Relaxed structures: Fd-3m C(100) on Amm2 BaTiO3(100)

5 cells of C(100) on 2 of BaTiO3(100), with [031] along [010]; the film is strained by +1.0% and +0.7% in the plane and −0.1% along its normal. The learned potential PET-MAD placed the film on the substrate, for up to three pairs of terminations. DFT then relaxed up to 6 Å on each side of the interface, with the rest of the substrate held and the rest of the film rigid, and the same atoms of each slab alone.

The strained slab of Fd-3m C(100) alone (C80H10), relaxed in r2SCAN+rVV10:
90
Lattice="-4.0028 4.0134 0 -4.024 -4.0134 0 0 0 28" pbc="T T F"
C -3.451 1.744 6.844
C -4.696 -3.226 7.037
C -2.542 -1.238 7.021
C -3.851 -0.792 7.037
C -7.392 0.341 7.022
C -3.96 0.614 7.644
C -4.725 -1.853 7.704
C -1.607 -0.226 7.705
C -6.524 1.405 7.697
C -3.295 2.96 7.66
C -6.003 -1.42 8.533
C -5.242 0.971 8.52
C -2.755 0.258 8.649
C -3.622 -2.231 8.741
C -4.458 3.306 8.651
C -5.625 -0.218 9.439
C -4.043 -3.46 9.549
C -3.206 -1.001 9.543
C -2.396 1.422 9.501
C -4.833 2.147 9.501
C -2.015 -1.432 10.409
C -4.423 -0.61 10.388
C -6.824 0.166 10.39
C -1.209 0.988 10.412
C -3.615 1.785 10.394
C -4.827 -1.827 11.287
C -1.612 -0.222 11.287
C -4.018 0.581 11.287
C -6.424 1.384 11.287
C -3.209 2.989 11.287
C -3.624 -2.228 12.175
C -6.03 -1.426 12.175
C -2.815 0.18 12.175
C -5.221 0.982 12.175
C -4.412 3.39 12.175
C -4.029 -3.433 13.064
C -3.22 -1.024 13.064
C -5.625 -0.222 13.064
C -2.411 1.384 13.064
C -4.816 2.186 13.064
C -2.017 -1.426 13.952
C -4.423 -0.623 13.952
C -6.829 0.18 13.952
C -1.208 0.982 13.952
C -3.614 1.785 13.952
C -4.827 -1.827 14.841
C -1.612 -0.222 14.841
C -4.018 0.581 14.841
C -6.424 1.384 14.841
C -3.209 2.989 14.841
C -3.624 -2.228 15.729
C -6.03 -1.426 15.729
C -2.815 0.18 15.729
C -5.221 0.982 15.729
C -4.412 3.39 15.729
C -4.028 -3.433 16.613
C -3.219 -1.025 16.613
C -5.625 -0.222 16.613
C -2.41 1.383 16.613
C -4.816 2.186 16.613
C -2.016 -1.426 17.499
C -4.422 -0.624 17.499
C -6.828 0.179 17.499
C -1.207 0.982 17.499
C -3.613 1.784 17.499
C -4.828 -1.826 18.38
C -1.613 -0.221 18.38
C -4.019 0.582 18.38
C -6.425 1.384 18.38
C -3.21 2.99 18.38
C -3.629 -2.227 19.279
C -6.035 -1.424 19.279
C -2.82 0.181 19.279
C -5.226 0.984 19.279
C -4.417 3.392 19.279
C -3.887 -3.48 20.111
C -3.078 -1.072 20.111
C -5.484 -0.269 20.111
C -2.269 1.336 20.111
C -4.675 2.139 20.111
H -2.125 -1.396 20.365
H -4.53 -0.593 20.365
H -6.936 0.21 20.365
H -1.316 1.012 20.365
H -3.721 1.815 20.365
H -4.266 -3.35 21.125
H -3.458 -0.942 21.125
H -5.863 -0.139 21.125
H -2.649 1.466 21.125
H -5.054 2.269 21.125
